Relaxed structures from a DFT study of interstitial H in amorphous In-Sn-Zn oxide (In:Sn:Zn = 3:1:2)

They can include metastable forms and reference structures, such as a clean host or a free molecule. Learned potentials proposed many of the starting structures, and made any amorphous part.

A periodic cell (HIn30O85Sn10Zn20, charge +1), relaxed in r2SCAN:
146
Lattice="12.2567 0 0 0 12.2567 0 0 0 12.2567" pbc="T T T"
O 4.444 4.214 0.014
O 7.877 3.427 0.093
Zn 2.633 3.323 0.246
O 9.797 6.144 0.236
In 11.557 10.279 0.245
O 9.416 0.865 0.301
Zn 7.79 7.14 0.262
O 11.182 3.335 0.635
O 5.989 6.378 0.719
O 0.946 8.959 0.882
O 0.174 12.22 0.903
Sn 7.664 1.466 1.074
Sn 9.43 4.329 1.137
O 0.293 6.198 1.067
Sn 6.16 4.327 1.223
In 4.705 9.847 1.266
Zn 10.285 7.518 1.603
O 3.861 0.747 1.68
O 10.221 9.663 1.652
In 10.893 1.215 1.789
O 3.097 6.581 1.813
In 8.039 9.88 1.866
In 2.033 11.964 1.89
O 2.056 3.513 2.1
In 0.17 4.375 2.126
O 7.857 5.034 2.121
O 6.273 2.511 2.175
O 8.42 7.675 2.231
O 7.519 12.079 2.248
Sn 1.271 7.518 2.313
O 9.182 2.464 2.445
O 3.031 10.236 2.357
Zn 5.911 6.982 2.593
O 6.013 9.052 2.597
O 5.365 4.932 3.015
O 10.487 4.899 2.96
In 3.303 4.871 3.246
O 11.516 7.827 3.156
In 4.957 1.204 3.361
O 11.829 2.503 3.373
O 10.506 12.07 3.459
O 1.075 5.725 3.71
Zn 8.271 6.223 3.69
In 10.643 9.79 3.781
O 1.712 0.46 3.867
Zn 1.695 2.433 3.926
O 2.096 8.266 4.011
O 8.411 10.186 3.963
In 8.394 0.126 4.233
O 3.756 2.805 4.167
Sn 9.994 3.195 4.225
In 3.324 10.018 4.331
Zn 6.537 3.502 4.405
O 6.586 7.033 4.42
O 4.905 11.57 4.447
In 11.296 6.254 4.547
Zn 12.105 0.019 4.569
In 6.597 9.192 4.642
O 6.607 1.465 4.707
O 8.299 4.266 4.741
O 0.19 10.294 4.689
O 3.587 5.57 5.305
O 9.397 6.753 5.304
O 9.461 1.643 5.403
O 4.61 8.764 5.404
In 2.08 6.935 5.587
O 10.903 4.314 5.711
O 1.615 3.099 5.833
Zn 2.373 0.425 5.861
O 10.165 9.403 5.94
In 5.529 6.299 6.036
O 5.644 4.105 6.208
In 5.648 0.226 6.258
In 3.646 3.401 6.309
O 0.151 6.5 6.342
O 2.812 10.723 6.264
O 0.519 0.103 6.433
H 10.947 9.099 6.454
O 8.096 11.852 6.46
O 7.131 9.009 6.585
O 3.842 1.273 6.718
In 9.02 5.071 6.653
In 0.868 10.14 6.663
In 0.424 4.401 6.881
In 8.809 7.978 7.026
Zn 9.786 10.937 7.111
O 2.272 8.278 7.2
Sn 4.082 9.336 7.305
Sn 8.725 1.42 7.389
O 7.269 6.182 7.366
O 5.313 10.877 7.645
O 6.648 1.414 7.706
O 8.548 3.393 7.693
O 4.782 7.364 7.739
Zn 6.519 3.449 7.759
O 10.37 0.334 7.874
O 11.888 9.114 7.93
Zn 7.218 10.44 7.901
O 2.027 5.377 8.004
O 9.904 6.529 8.139
Zn 11.886 7.141 8.148
In 0.014 1.131 8.198
O 9.109 9.658 8.464
O 0.186 3.2 8.588
Zn 3.469 1.171 8.709
O 3.679 3.157 8.744
In 3.02 6.976 8.924
O 1.754 0.33 8.97
In 6.39 6.783 9.218
Zn 2.023 3.924 9.336
O 3.572 9.341 9.332
O 8.667 1.549 9.606
O 6.705 8.783 9.622
Zn 11.189 9.646 9.628
O 6.429 3.348 9.68
In 6.623 1.047 9.845
O 7.248 11.249 9.821
O 11.876 6.319 9.917
O 4.649 0.213 9.952
O 4.623 5.98 10.091
Zn 8.256 3.474 10.249
Zn 4.734 3.991 10.25
In 5.272 10.242 10.237
Sn 9.879 6.327 10.306
O 11.728 1.247 10.439
O 9.946 4.295 10.378
Sn 8.437 9.657 10.462
O 7.873 6.277 10.598
O 10.023 8.317 10.65
Zn 9.873 0.504 10.674
In 11.706 3.326 10.728
O 0.487 10.318 10.726
O 2.243 7.169 10.879
O 10.088 10.854 10.917
In 1.242 0.183 10.98
O 1.345 4.181 11.163
In 2.23 9.267 11.356
O 2.746 1.697 11.514
Zn 0.725 6.126 11.466
O 6.191 1.417 11.91
O 4.195 8.659 11.947
Sn 4.334 0.514 11.981
O 2.713 11.317 12.048
In 4.031 6.543 12.115
O 7.654 9.143 12.228
O 5.495 11.112 12.165

A periodic cell (HIn30O85Sn10Zn20, charge +1), relaxed in HSE06:
146
Lattice="12.2567 0 0 0 12.2567 0 0 0 12.2567" pbc="T T T"
O 7.83 3.41 0.115
Zn 2.623 3.311 0.221
O 9.697 6.107 0.237
Zn 7.784 7.13 0.247
O 9.408 0.901 0.329
In 11.532 10.333 0.268
O 11.118 3.373 0.637
O 5.992 6.386 0.675
O 0.16 12.237 0.921
O 0.931 9.038 0.983
Sn 7.637 1.442 1.094
O 0.139 6.308 1.08
Sn 6.1 4.331 1.226
Sn 9.358 4.309 1.159
In 4.82 9.803 1.249
O 3.827 0.816 1.608
Zn 10.331 7.453 1.61
O 2.967 6.567 1.711
O 10.254 9.646 1.679
In 10.875 1.217 1.816
In 8.096 9.817 1.903
In 2.057 11.957 1.867
O 1.966 3.544 2.044
In 0.112 4.429 2.058
O 7.787 5.002 2.141
O 6.24 2.509 2.169
Sn 1.246 7.532 2.322
O 8.474 7.646 2.279
O 3.155 10.284 2.322
O 7.588 12.035 2.254
O 9.163 2.475 2.465
Zn 5.855 6.948 2.59
O 6.061 9.014 2.64
O 5.178 5.05 2.863
O 10.452 4.921 2.965
In 3.187 4.89 3.218
O 11.537 7.833 3.214
In 4.839 1.334 3.319
O 11.788 2.537 3.354
O 10.537 12.045 3.493
O 1.069 5.736 3.668
Zn 8.269 6.168 3.694
O 1.639 0.496 3.782
In 10.726 9.787 3.778
Zn 1.575 2.462 3.918
O 2.192 8.235 3.97
O 8.458 10.124 4.002
O 3.62 2.853 4.124
In 8.429 0.058 4.245
Sn 10.007 3.197 4.229
In 3.354 10.009 4.294
O 6.561 6.894 4.444
O 4.415 11.925 4.54
In 11.269 6.246 4.551
Zn 12.153 12.225 4.599
O 6.582 1.293 4.656
Zn 6.768 3.217 4.675
In 6.795 8.969 4.695
O 0.267 10.254 4.726
O 8.334 4.273 4.764
O 9.39 6.766 5.35
O 4.775 8.931 5.33
O 9.387 1.657 5.36
O 3.541 5.536 5.352
In 2.065 6.945 5.563
Zn 2.539 0.319 5.674
O 10.892 4.324 5.706
O 1.558 3.176 5.83
In 5.525 6.107 6.038
O 10.302 9.457 5.959
O 5.609 3.927 6.135
In 5.559 0.278 6.279
In 3.593 3.355 6.257
O 0.146 6.508 6.293
O 2.858 10.652 6.271
O 0.632 0.089 6.429
H 11.107 9.15 6.419
O 8.188 11.815 6.473
In 9.027 5.094 6.694
O 7.282 8.813 6.666
In 0.937 10.157 6.726
O 3.782 1.308 6.789
In 0.382 4.434 6.891
In 9.094 8.063 7.086
O 2.351 8.262 7.147
Zn 9.894 10.999 7.133
Sn 4.17 9.313 7.228
Sn 8.735 1.406 7.386
O 7.091 5.754 7.474
O 5.413 10.851 7.541
O 8.612 3.359 7.649
O 4.824 7.338 7.643
O 6.681 1.419 7.658
O 10.445 0.43 7.816
Zn 6.603 3.573 7.779
Zn 7.296 10.41 7.839
O 11.995 9.048 7.97
In 0.086 1.174 8.148
O 1.724 5.646 8.208
O 9.885 6.487 8.157
Zn 12.182 7.059 8.243
O 9.218 9.732 8.492
O 0.175 3.226 8.581
O 3.567 3.297 8.716
Zn 3.405 1.28 8.765
In 3.076 7.094 8.944
O 1.738 0.331 8.999
In 6.402 6.806 9.168
O 3.682 9.306 9.235
Zn 1.94 4.065 9.365
O 8.658 1.519 9.596
O 6.745 8.785 9.615
O 6.397 3.293 9.682
Zn 11.199 9.577 9.656
In 6.618 1.04 9.807
O 7.247 11.237 9.794
O 4.649 0.239 9.91
O 11.807 6.343 10.007
O 4.617 6.041 10.065
Zn 4.725 4.038 10.202
In 5.293 10.258 10.174
Zn 8.222 3.44 10.296
O 9.911 4.282 10.349
Sn 9.832 6.31 10.308
O 11.724 1.274 10.45
Sn 8.434 9.676 10.481
O 7.844 6.267 10.56
O 9.959 8.305 10.64
Zn 9.878 0.517 10.702
In 11.662 3.337 10.732
O 0.472 10.293 10.773
O 2.222 7.232 10.89
In 1.21 0.198 10.982
O 10.072 10.856 10.962
O 1.274 4.206 11.21
O 2.759 1.708 11.441
Zn 0.722 6.163 11.498
In 2.195 9.28 11.504
Sn 4.323 0.512 11.938
O 6.209 1.349 11.904
O 4.168 8.662 11.962
O 2.675 11.348 12.036
In 4.029 6.552 12.101
O 5.441 11.093 12.103
O 4.431 4.225 12.224
O 7.661 9.153 12.254

A periodic cell (HIn30O85Sn10Zn20, charge +1), relaxed in r2SCAN:
146
Lattice="12.2567 0 0 0 12.2567 0 0 0 12.2567" pbc="T T T"
O 7.66 9.167 0.018
O 7.82 3.422 0.138
O 9.662 6.134 0.236
Zn 7.822 7.166 0.228
O 9.405 0.903 0.346
Zn 2.657 3.272 0.259
In 11.521 10.35 0.271
O 11.118 3.383 0.637
O 6.076 6.383 0.683
O 0.168 0.008 0.935
O 0.932 9.029 0.914
O 0.025 6.299 1.136
Sn 7.646 1.436 1.15
Sn 9.362 4.332 1.179
In 4.832 9.725 1.218
Sn 6.136 4.315 1.268
O 2.791 6.356 1.547
O 3.827 0.849 1.611
Zn 10.35 7.467 1.621
O 10.275 9.624 1.706
In 10.882 1.225 1.825
In 2.055 11.962 1.894
O 1.962 3.46 2.047
In 8.11 9.807 1.95
In 0.119 4.377 2.107
O 7.8 4.989 2.215
O 6.247 2.511 2.25
Sn 1.246 7.539 2.263
O 8.495 7.629 2.305
O 3.191 10.301 2.305
O 7.572 12.015 2.288
O 9.161 2.47 2.491
Zn 5.98 6.975 2.606
O 6.092 8.999 2.64
O 5.16 5.135 2.84
O 10.449 4.914 2.982
In 3.186 4.84 3.208
O 11.602 7.837 3.231
In 4.819 1.282 3.368
O 11.793 2.536 3.391
O 10.56 12.04 3.5
O 1.088 5.657 3.691
Zn 8.302 6.188 3.736
O 1.691 0.528 3.811
O 2.369 8.083 3.846
In 10.84 9.812 3.79
Zn 1.59 2.455 3.963
O 8.468 10.112 4.049
O 3.628 2.859 4.136
In 8.433 0.024 4.288
Sn 9.993 3.2 4.267
In 3.153 10.034 4.309
O 0.613 10.264 4.41
In 11.295 6.225 4.536
O 6.589 6.91 4.485
Zn 12.2 12.237 4.534
O 4.349 11.908 4.626
O 6.577 1.255 4.685
Zn 6.803 3.174 4.682
O 8.324 4.306 4.804
In 6.783 8.995 4.774
O 9.454 6.829 5.344
O 4.745 9.03 5.323
O 9.374 1.654 5.388
O 3.554 5.459 5.381
In 2.074 6.873 5.488
O 10.88 4.333 5.733
Zn 2.471 0.258 5.805
O 1.541 3.07 5.891
O 10.697 9.716 5.933
In 5.533 6.064 6.032
O 5.633 3.881 6.122
In 5.558 0.259 6.329
In 3.604 3.329 6.278
O 0.163 6.492 6.276
O 2.678 10.599 6.345
O 0.505 12.25 6.403
O 8.185 11.83 6.51
In 0.642 9.968 6.555
In 9.013 5.189 6.73
O 7.51 8.781 6.685
O 3.763 1.278 6.836
In 0.381 4.407 6.891
In 9.498 8.277 6.966
Zn 10 11.112 7.048
O 2.369 8.159 7.076
Sn 4.075 9.343 7.207
Sn 8.72 1.455 7.423
O 7.052 5.7 7.514
O 4.864 7.367 7.632
O 5.427 10.802 7.616
O 6.664 1.455 7.689
O 8.619 3.417 7.67
Zn 6.605 3.614 7.8
Zn 7.393 10.379 7.801
O 10.416 0.496 7.903
In 0.089 1.173 8.111
O 9.958 6.56 8.15
O 1.678 5.608 8.243
Zn 12.134 6.956 8.229
O 12.149 8.899 8.171
O 9.367 9.835 8.497
O 0.172 3.23 8.612
O 3.587 3.342 8.698
Zn 3.41 1.337 8.805
In 3.073 7.073 8.845
O 1.749 0.403 9.004
In 6.405 6.874 9.135
O 3.635 9.298 9.259
Zn 1.94 4.032 9.383
O 8.664 1.615 9.648
O 6.769 8.844 9.603
Zn 11.19 9.658 9.633
O 6.38 3.338 9.714
O 7.311 11.304 9.747
In 6.642 1.101 9.847
O 4.671 0.284 9.895
In 5.314 10.381 9.972
O 4.518 6.089 10.1
O 11.828 6.325 10.096
Zn 4.701 4.064 10.205
H 0.913 7.492 10.206
Zn 8.198 3.529 10.313
O 9.894 4.332 10.341
Sn 9.825 6.361 10.305
O 11.694 1.297 10.472
O 7.821 6.281 10.536
Sn 8.443 9.724 10.495
O 1.813 7.45 10.606
Zn 9.858 0.548 10.705
In 11.632 3.352 10.718
O 9.97 8.344 10.676
O 0.447 10.407 10.765
In 1.188 0.272 10.993
O 10.054 10.905 11.01
O 1.305 4.187 11.238
O 2.817 1.751 11.386
In 2.208 9.411 11.426
Zn 0.678 6.002 11.646
Sn 4.332 0.493 11.947
O 6.219 1.316 11.955
O 5.372 11 12.005
O 2.664 11.411 12.037
O 3.98 8.51 12.05
O 4.465 4.206 12.239
In 4.123 6.449 12.184

A periodic cell (HIn30O85Sn10Zn20, charge +1), relaxed in HSE06:
146
Lattice="12.2567 0 0 0 12.2567 0 0 0 12.2567" pbc="T T T"
O 7.687 9.173 0.011
O 7.822 3.428 0.145
O 9.645 6.127 0.235
Zn 7.822 7.169 0.172
Zn 2.654 3.284 0.251
In 11.495 10.367 0.298
O 9.409 0.928 0.359
O 11.101 3.408 0.639
O 6.094 6.366 0.651
O 0.155 -0.001 0.967
O 0.89 9.013 0.963
Sn 7.644 1.44 1.144
O 0.021 6.287 1.142
Sn 9.352 4.335 1.192
In 4.814 9.728 1.22
Sn 6.136 4.313 1.268
O 2.775 6.366 1.541
O 3.855 0.799 1.617
Zn 10.319 7.457 1.642
O 10.26 9.628 1.726
In 10.865 1.221 1.848
In 8.101 9.802 1.948
In 2.059 11.969 1.9
O 1.953 3.482 2.049
In 0.105 4.379 2.106
O 6.23 2.499 2.203
O 7.791 4.983 2.219
Sn 1.222 7.512 2.287
O 8.46 7.625 2.32
O 3.181 10.302 2.311
O 7.596 12.03 2.284
O 9.159 2.489 2.493
Zn 6.063 6.978 2.573
O 6.089 9.016 2.622
O 5.145 5.162 2.793
O 10.442 4.92 2.993
In 3.19 4.856 3.191
O 11.579 7.825 3.242
In 4.821 1.296 3.361
O 11.775 2.545 3.383
O 10.546 12.047 3.514
O 1.084 5.67 3.676
O 1.677 0.543 3.796
Zn 8.311 6.169 3.761
In 10.826 9.808 3.799
Zn 1.595 2.469 3.946
O 2.33 8.095 3.862
O 8.446 10.118 4.039
O 3.642 2.871 4.116
In 8.43 0.022 4.284
Sn 9.992 3.208 4.265
In 3.189 10.016 4.301
O 0.568 10.273 4.415
In 11.3 6.219 4.547
O 6.588 6.905 4.487
Zn 12.202 12.234 4.537
O 4.328 11.932 4.625
O 6.56 1.245 4.683
Zn 6.842 3.142 4.777
O 8.335 4.306 4.82
In 6.798 8.977 4.767
O 4.77 9.043 5.314
O 9.335 1.673 5.37
O 3.567 5.466 5.356
O 9.469 6.815 5.362
In 2.089 6.869 5.491
O 10.887 4.324 5.733
Zn 2.487 0.238 5.783
O 1.559 3.118 5.867
O 10.678 9.707 5.934
In 5.542 6.056 6.029
O 5.623 3.884 6.149
In 3.607 3.326 6.248
In 5.54 0.268 6.328
O 0.187 6.469 6.266
O 2.678 10.564 6.312
O 0.522 12.252 6.413
In 0.636 9.988 6.538
O 8.199 11.841 6.504
In 9.029 5.186 6.743
O 7.525 8.79 6.672
O 3.755 1.29 6.832
In 0.385 4.404 6.893
In 9.495 8.276 6.969
O 2.4 8.137 7.074
Zn 9.992 11.11 7.057
Sn 4.089 9.33 7.19
Sn 8.72 1.451 7.415
O 7.064 5.7 7.508
O 4.879 7.35 7.613
O 5.426 10.806 7.581
O 6.672 1.445 7.681
O 8.621 3.406 7.651
Zn 6.619 3.619 7.819
Zn 7.391 10.386 7.788
O 10.427 0.52 7.867
In 0.092 1.168 8.118
O 9.97 6.567 8.142
Zn 12.167 6.981 8.219
O 12.168 8.928 8.155
O 1.677 5.63 8.255
O 9.369 9.835 8.5
O 0.172 3.22 8.598
O 3.582 3.345 8.724
Zn 3.408 1.344 8.808
In 3.092 7.088 8.852
O 1.74 0.418 9.025
In 6.413 6.886 9.117
O 3.689 9.28 9.215
Zn 1.927 4.043 9.374
O 8.663 1.599 9.638
O 6.774 8.844 9.606
Zn 11.198 9.633 9.648
O 6.392 3.324 9.725
O 7.302 11.295 9.739
In 6.644 1.095 9.84
O 4.673 0.287 9.9
In 5.316 10.382 9.956
O 4.53 6.109 10.106
O 11.831 6.375 10.1
Zn 4.719 4.08 10.202
H 0.923 7.486 10.214
Zn 8.219 3.514 10.324
O 9.918 4.339 10.318
Sn 9.837 6.363 10.289
O 11.703 1.295 10.49
O 7.841 6.287 10.493
Sn 8.443 9.726 10.483
O 1.823 7.471 10.607
Zn 9.859 0.547 10.722
In 11.629 3.338 10.727
O 9.951 8.34 10.659
O 0.432 10.393 10.812
In 1.189 0.255 11.002
O 10.04 10.898 11.027
O 1.283 4.183 11.234
O 2.808 1.72 11.433
In 2.16 9.389 11.528
Zn 0.67 6.005 11.646
Sn 4.335 0.476 11.948
O 6.234 1.271 11.947
O 5.337 10.973 11.987
O 3.948 8.501 12.084
O 2.646 11.398 12.052
O 4.467 4.214 12.239
In 4.135 6.449 12.199

A periodic cell (HIn30O85Sn10Zn20, charge -1), relaxed in r2SCAN:
146
Lattice="12.2567 0 0 0 12.2567 0 0 0 12.2567" pbc="T T T"
O 4.441 4.229 0.017
O 7.791 3.434 0.126
Zn 2.636 3.288 0.246
In 11.535 10.301 0.237
O 9.357 0.956 0.298
O 9.78 6.171 0.276
Zn 7.794 7.144 0.299
O 11.144 3.343 0.659
O 6.004 6.41 0.774
O 0.931 8.957 0.822
O 0.136 12.237 0.929
Sn 7.591 1.465 1.095
Sn 9.386 4.338 1.12
O 0.299 6.22 1.111
Sn 6.13 4.344 1.262
In 4.688 9.748 1.27
Zn 10.296 7.518 1.642
O 10.197 9.659 1.64
O 3.789 0.727 1.661
In 10.845 1.261 1.771
O 3.145 6.673 1.896
In 7.987 9.847 1.901
In 1.984 11.886 1.922
O 2.023 3.539 2.066
In 0.139 4.386 2.119
O 7.832 5.035 2.141
O 6.213 2.524 2.229
O 7.511 12.06 2.244
Sn 1.292 7.569 2.307
O 8.438 7.682 2.295
O 3.019 10.164 2.351
O 9.137 2.507 2.462
Zn 5.73 6.978 2.681
O 5.981 9.013 2.68
O 10.46 4.929 2.965
O 5.26 4.984 2.984
O 11.565 7.845 3.159
In 3.224 4.878 3.269
In 4.78 1.281 3.371
O 11.784 2.534 3.405
O 10.457 12.13 3.432
O 1.081 5.681 3.731
Zn 8.263 6.221 3.7
In 10.722 9.882 3.693
O 1.689 0.574 3.812
Zn 1.578 2.499 4.007
O 8.38 10.176 3.975
O 2.108 8.203 4.065
In 8.362 0.102 4.237
O 3.61 2.849 4.18
Sn 9.951 3.241 4.242
O 0.434 10.42 4.243
In 3.287 9.968 4.339
Zn 12.115 0.112 4.461
Zn 6.623 3.346 4.499
In 11.318 6.253 4.544
O 6.55 6.905 4.483
O 4.396 11.839 4.59
O 6.524 1.35 4.661
O 8.266 4.338 4.764
In 6.822 8.976 4.804
O 9.473 6.857 5.326
O 9.343 1.689 5.366
O 3.546 5.499 5.38
O 4.763 8.927 5.393
In 2.041 6.861 5.621
O 10.844 4.349 5.724
Zn 2.45 0.218 5.757
O 10.56 9.843 5.8
O 1.516 3.159 5.92
O 5.577 3.903 6.118
In 5.487 6.112 6.075
O 0.473 0.045 6.345
In 5.603 0.233 6.295
In 3.575 3.306 6.333
O 2.594 10.529 6.291
O 0.115 6.51 6.373
In 0.493 10.058 6.352
O 8.053 11.878 6.449
In 8.963 5.215 6.696
O 7.648 8.748 6.662
O 3.749 1.217 6.799
In 0.312 4.464 6.959
In 9.688 8.279 7.019
Zn 9.816 11.126 7.002
O 2.367 8.11 7.23
Sn 4.033 9.325 7.275
Sn 8.668 1.478 7.387
O 7.006 5.655 7.498
O 5.412 10.777 7.531
O 6.61 1.469 7.691
O 8.611 3.432 7.683
O 4.884 7.394 7.696
O 10.368 0.502 7.829
Zn 6.566 3.6 7.779
O 11.817 8.902 7.862
Zn 7.275 10.213 7.879
In 0.046 1.154 8.111
O 1.804 5.556 8.232
O 9.72 6.531 8.209
Zn 0.343 7.192 8.487
O 9.327 9.9 8.516
O 0.141 3.211 8.609
O 3.602 3.241 8.733
Zn 3.431 1.223 8.778
O 1.72 0.385 8.988
In 3.149 7.023 9.028
In 6.507 6.819 9.146
O 3.672 9.316 9.317
Zn 1.959 3.98 9.392
O 8.614 1.545 9.613
H 1.256 8.262 9.586
O 6.827 8.811 9.557
Zn 11.241 9.654 9.563
O 6.378 3.287 9.698
In 6.578 1.026 9.829
O 7.225 11.238 9.849
O 4.626 0.164 9.942
O 11.829 6.125 10.002
O 4.754 6.018 10.08
Zn 4.731 4.043 10.234
Zn 8.189 3.449 10.276
Sn 9.855 6.339 10.294
In 5.327 10.18 10.297
O 11.69 1.274 10.454
O 9.843 4.289 10.507
Sn 8.498 9.708 10.485
O 10.063 8.342 10.629
Zn 9.851 0.54 10.682
In 11.639 3.351 10.71
O 7.865 6.313 10.65
O 0.414 10.416 10.711
In 1.198 0.214 10.993
O 10.047 10.913 11.034
O 2.379 6.933 11.065
O 1.293 4.101 11.222
In 2.145 9.182 11.21
O 2.772 1.693 11.464
Zn 0.738 6.063 11.514
O 6.138 1.384 11.924
O 4.187 8.674 11.869
Sn 4.291 0.447 11.979
O 2.661 11.285 12.028
In 4.095 6.527 12.162
O 7.655 9.141 12.231
O 5.484 11.079 12.223

A periodic cell (HIn30O85Sn10Zn20, charge -1), relaxed in HSE06:
146
Lattice="12.2567 0 0 0 12.2567 0 0 0 12.2567" pbc="T T T"
O 4.443 4.229 0.009
O 7.786 3.443 0.147
Zn 2.634 3.291 0.24
Zn 7.797 7.135 0.238
O 9.356 0.988 0.32
O 9.719 6.142 0.274
In 11.52 10.323 0.267
O 11.103 3.367 0.665
O 6.019 6.394 0.723
O 0.911 8.953 0.839
O 0.123 12.241 0.96
Sn 7.584 1.465 1.106
O 0.217 6.236 1.104
Sn 9.355 4.335 1.17
Sn 6.111 4.343 1.274
In 4.674 9.737 1.264
Zn 10.285 7.491 1.649
O 3.814 0.721 1.651
O 10.205 9.654 1.671
In 10.829 1.262 1.797
O 3.046 6.632 1.827
In 8 9.822 1.908
In 1.999 11.914 1.901
O 1.992 3.549 2.061
In 0.115 4.397 2.098
O 6.194 2.515 2.206
O 7.798 5.022 2.176
O 7.546 12.065 2.248
Sn 1.256 7.546 2.298
O 8.427 7.668 2.308
O 3.038 10.211 2.358
O 9.131 2.52 2.483
Zn 5.858 6.985 2.639
O 5.993 9.02 2.65
O 5.202 5.063 2.915
O 10.448 4.933 2.981
In 3.199 4.906 3.24
O 11.557 7.836 3.177
In 4.767 1.304 3.366
O 11.765 2.546 3.394
O 10.464 12.12 3.452
O 1.065 5.681 3.701
Zn 8.285 6.209 3.733
In 10.735 9.866 3.714
O 1.669 0.583 3.783
Zn 1.576 2.51 3.98
O 2.13 8.184 4.027
O 8.366 10.166 3.978
In 8.375 0.077 4.241
O 3.61 2.87 4.157
Sn 9.968 3.24 4.253
In 3.258 9.974 4.335
O 0.437 10.394 4.285
Zn 12.134 0.086 4.467
O 6.563 6.91 4.497
In 11.33 6.243 4.55
O 4.326 11.891 4.608
O 6.509 1.299 4.659
Zn 6.731 3.238 4.663
O 8.293 4.332 4.79
In 6.822 8.971 4.811
O 9.302 1.699 5.348
O 9.497 6.841 5.345
O 3.548 5.503 5.365
O 4.769 8.974 5.364
In 2.064 6.879 5.605
Zn 2.467 0.209 5.748
O 10.859 4.338 5.732
O 10.565 9.829 5.815
O 1.527 3.183 5.901
O 5.571 3.888 6.141
In 5.498 6.083 6.056
In 5.565 0.242 6.305
In 3.571 3.308 6.301
O 0.154 6.493 6.341
O 2.595 10.505 6.294
O 0.491 0.043 6.36
In 0.498 10.072 6.381
O 8.085 11.881 6.457
In 8.988 5.209 6.714
O 7.663 8.77 6.659
O 3.739 1.243 6.813
In 0.333 4.466 6.954
In 9.683 8.283 7.021
Zn 9.833 11.126 7.021
O 2.4 8.092 7.229
Sn 4.055 9.313 7.252
Sn 8.671 1.465 7.386
O 7.02 5.65 7.483
O 5.419 10.777 7.495
O 8.603 3.412 7.647
O 4.905 7.383 7.65
O 6.62 1.452 7.684
O 10.386 0.529 7.802
Zn 6.583 3.6 7.804
O 11.852 8.907 7.875
Zn 7.288 10.236 7.873
In 0.052 1.166 8.113
O 9.74 6.539 8.193
O 1.784 5.591 8.255
Zn 0.361 7.188 8.482
O 9.35 9.898 8.528
O 0.142 3.213 8.597
O 3.585 3.272 8.75
Zn 3.418 1.26 8.797
O 1.709 0.41 9.003
In 3.177 7.036 9.027
In 6.513 6.834 9.111
O 3.736 9.294 9.28
Zn 1.935 4.005 9.398
O 8.615 1.533 9.609
H 1.311 8.352 9.63
O 6.834 8.811 9.564
Zn 11.246 9.623 9.59
O 6.386 3.267 9.711
In 6.587 1.02 9.826
O 7.224 11.231 9.831
O 4.631 0.184 9.939
O 11.825 6.19 10.016
O 4.777 6.039 10.06
Zn 4.748 4.063 10.225
Zn 8.196 3.439 10.314
Sn 9.857 6.336 10.273
In 5.332 10.189 10.269
O 9.863 4.292 10.423
O 11.688 1.275 10.469
Sn 8.495 9.706 10.484
O 7.877 6.306 10.589
O 10.035 8.332 10.626
Zn 9.847 0.537 10.709
In 11.621 3.335 10.722
O 0.384 10.433 10.75
In 1.193 0.211 10.994
O 2.391 6.885 11.039
O 10.013 10.908 11.077
O 1.255 4.087 11.231
In 2.108 9.16 11.245
O 2.768 1.676 11.486
Zn 0.739 6.06 11.521
O 6.16 1.335 11.925
O 4.124 8.661 11.894
Sn 4.293 0.437 11.971
O 2.644 11.294 12.029
In 4.091 6.52 12.159
O 7.675 9.14 12.234
O 5.446 11.048 12.192
